Relaxed structures: P4/nmm LaCuOSe(100) on F-43m GaAs(110)

2 cells of LaCuOSe(100) on 3 of GaAs(110), with [010] along [1-10]; the film is strained by −1.2% and −3.1% in the plane and +1.8% along its normal. The learned potential PET-MAD placed the film on the substrate, for up to three pairs of terminations. DFT then relaxed up to 6 Å on each side of the interface, with the rest of the substrate held and the rest of the film rigid, and the same atoms of each slab alone.

The interface (36 As, 18 Cu, 36 Ga, 18 La, 18 O and 18 Se atoms), relaxed in r2SCAN+rVV10:
144
Lattice="3.9949 0 0 0 16.9491 0 0 0 56" pbc="T T F"
As 3.987 1.229 7.386
As 3.987 6.878 7.386
As 3.987 12.528 7.386
Ga 1.99 2.421 8.056
Ga 1.99 8.071 8.056
Ga 1.99 13.72 8.056
Ga 3.994 0.015 9.54
Ga 3.994 5.665 9.54
Ga 3.994 11.314 9.54
As 1.995 4.246 9.64
As 1.995 9.896 9.64
As 1.995 15.546 9.64
As 3.994 1.387 11.606
Ga 1.997 2.811 11.637
As 3.994 7.037 11.606
Ga 1.997 8.46 11.637
As 3.994 12.687 11.606
Ga 1.997 14.11 11.637
Ga 0 0 13.619
As 1.998 4.237 13.619
Ga 0 5.65 13.619
As 1.998 9.887 13.619
Ga 0 11.299 13.619
As 1.998 15.537 13.619
As 0 1.412 15.616
Ga 1.998 2.825 15.616
As 0 7.062 15.616
Ga 1.998 8.475 15.616
As 0 12.712 15.616
Ga 1.998 14.124 15.616
Ga 0 0 17.614
As 1.998 4.237 17.614
Ga 0 5.65 17.614
As 1.998 9.887 17.614
Ga 0 11.299 17.614
As 1.998 15.537 17.614
As 0 1.412 19.611
Ga 1.998 2.825 19.611
As 0 7.062 19.611
Ga 1.998 8.475 19.611
As 0 12.712 19.611
Ga 1.998 14.124 19.611
Ga 0 0 21.609
As 1.998 4.237 21.609
Ga 0 5.65 21.609
As 1.998 9.887 21.609
Ga 0 11.299 21.609
As 1.998 15.537 21.609
As 0 1.412 23.606
Ga 1.998 2.825 23.606
As 0 7.062 23.606
Ga 1.998 8.475 23.606
As 0 12.712 23.606
Ga 1.998 14.124 23.606
As 1.999 15.55 25.52
Ga 0.002 16.906 25.494
As 1.999 4.291 25.625
Ga 3.994 11.236 25.592
Ga 0.002 5.736 25.716
As 1.997 9.808 25.682
As 0.005 1.399 27.434
Ga 2.003 2.77 27.539
As 3.989 12.802 27.476
Ga 1.99 14.178 27.508
As 0.005 7.049 27.89
Ga 2.002 8.551 27.86
Ga 3.99 16.463 28.874
Ga 0.013 5.174 29.612
Ga 0.009 11.589 29.556
As 2.011 3.769 29.735
As 1.993 15.365 29.658
As 2.006 10.171 29.766
Se 0.018 13.209 31.639
La 0.056 0.841 32.179
Se 0.024 5.326 32.189
O 2.027 7.97 32.228
La 0.027 9.021 32.153
O 2.053 16.748 32.19
Cu 2.021 3.875 32.252
Cu 2.015 12.288 32.481
La 2.049 15.248 34.014
Cu 0.052 3.765 34.125
Cu 0.023 12.2 34.077
O 0.051 16.441 34.074
Se 2.048 2.326 34.178
La 2.029 6.742 34.176
O 0.032 7.985 34.232
Se 2.027 10.687 34.242
Se 0.05 13.624 36.124
O 2.044 16.391 36.141
La 0.047 0.666 36.202
Se 0.034 5.122 36.215
La 0.037 9.169 36.234
Cu 2.051 12.199 36.24
Cu 2.029 3.702 36.25
O 2.034 7.93 36.257
Se 2.04 2.257 38.251
Cu 0.042 3.698 38.253
La 2.038 6.715 38.254
O 0.041 7.941 38.253
Se 2.04 10.732 38.251
Cu 0.042 12.173 38.253
La 2.038 15.189 38.254
O 0.041 16.415 38.253
La 0.041 0.664 40.309
Cu 2.038 3.68 40.309
Se 0.041 5.122 40.311
O 2.039 7.912 40.309
La 0.041 9.138 40.309
Cu 2.038 12.155 40.309
Se 0.041 13.596 40.311
O 2.039 16.387 40.309
Se 2.04 2.257 42.366
Cu 0.042 3.698 42.367
La 2.038 6.715 42.368
O 0.041 7.941 42.368
Se 2.04 10.732 42.366
Cu 0.042 12.173 42.367
La 2.038 15.189 42.368
O 0.041 16.415 42.368
Cu 2.041 3.778 44.344
Cu 2.041 12.253 44.344
La 0.042 0.652 44.386
Se 0.042 5.213 44.394
La 0.042 9.126 44.386
Se 0.042 13.687 44.394
O 2.041 7.898 44.462
O 2.041 16.373 44.462
Se 2.045 2.284 46.304
Se 2.045 10.759 46.304
Cu 0.049 3.878 46.398
Cu 0.049 12.353 46.398
O 0.044 7.991 46.546
O 0.044 16.465 46.546
La 2.042 6.801 46.638
La 2.042 15.276 46.638
Cu 2.042 3.93 48.033
Cu 2.042 12.405 48.033
La 0.044 0.885 48.365
La 0.044 9.36 48.365
O 2.042 8.315 48.538
O 2.042 16.79 48.538
Se 0.044 4.984 48.654
Se 0.044 13.459 48.654

The strained slab of P4/nmm LaCuOSe(100) alone (18 Cu, 18 La, 18 O and 18 Se atoms), relaxed in r2SCAN+rVV10:
72
Lattice="3.9949 0 0 0 16.9491 0 0 0 30.24" pbc="T T F"
Se 0.045 4.896 6.766
O 2.042 8.365 6.835
Se 0.045 13.371 6.767
O 2.042 16.841 6.835
La 0.045 0.92 7.042
La 0.045 9.394 7.042
Cu 2.042 3.915 7.461
Cu 2.043 12.39 7.461
La 2.042 6.814 8.763
O 0.045 8.005 8.847
La 2.042 15.289 8.762
O 0.045 16.48 8.847
Cu 0.045 3.88 9.043
Cu 0.045 12.354 9.043
Se 2.042 2.234 9.143
Se 2.043 10.708 9.142
O 2.042 7.886 10.949
O 2.042 16.361 10.948
La 0.045 0.646 11.029
Se 0.045 5.205 11.038
La 0.045 9.121 11.029
Se 0.045 13.68 11.038
Cu 2.043 3.773 11.077
Cu 2.042 12.248 11.076
Se 2.044 2.255 13.06
Cu 0.046 3.696 13.062
La 2.042 6.712 13.063
O 0.045 7.938 13.062
Se 2.044 10.729 13.06
Cu 0.046 12.17 13.062
La 2.042 15.187 13.063
O 0.045 16.413 13.062
La 0.045 0.661 15.118
Cu 2.042 3.678 15.118
Se 0.044 5.119 15.12
O 2.042 7.91 15.118
La 0.045 9.136 15.118
Cu 2.042 12.152 15.118
Se 0.044 13.594 15.12
O 2.042 16.384 15.118
Se 2.044 2.255 17.175
Cu 0.046 3.696 17.176
La 2.042 6.712 17.177
O 0.045 7.938 17.177
Se 2.044 10.729 17.175
Cu 0.046 12.17 17.176
La 2.042 15.187 17.177
O 0.045 16.413 17.177
La 0.045 0.649 19.195
Cu 2.045 3.776 19.153
Se 0.046 5.21 19.203
La 0.045 9.124 19.195
Cu 2.045 12.25 19.153
Se 0.046 13.685 19.203
O 2.044 7.896 19.271
O 2.044 16.371 19.271
Se 2.048 2.282 21.113
Se 2.048 10.757 21.113
Cu 0.052 3.876 21.207
Cu 0.052 12.351 21.207
La 2.045 6.799 21.447
O 0.047 7.988 21.355
La 2.045 15.273 21.447
O 0.047 16.463 21.355
Cu 2.045 3.928 22.842
Cu 2.045 12.402 22.842
La 0.047 0.883 23.174
La 0.047 9.357 23.174
O 2.046 8.313 23.347
O 2.046 16.787 23.347
Se 0.048 4.982 23.463
Se 0.048 13.456 23.463
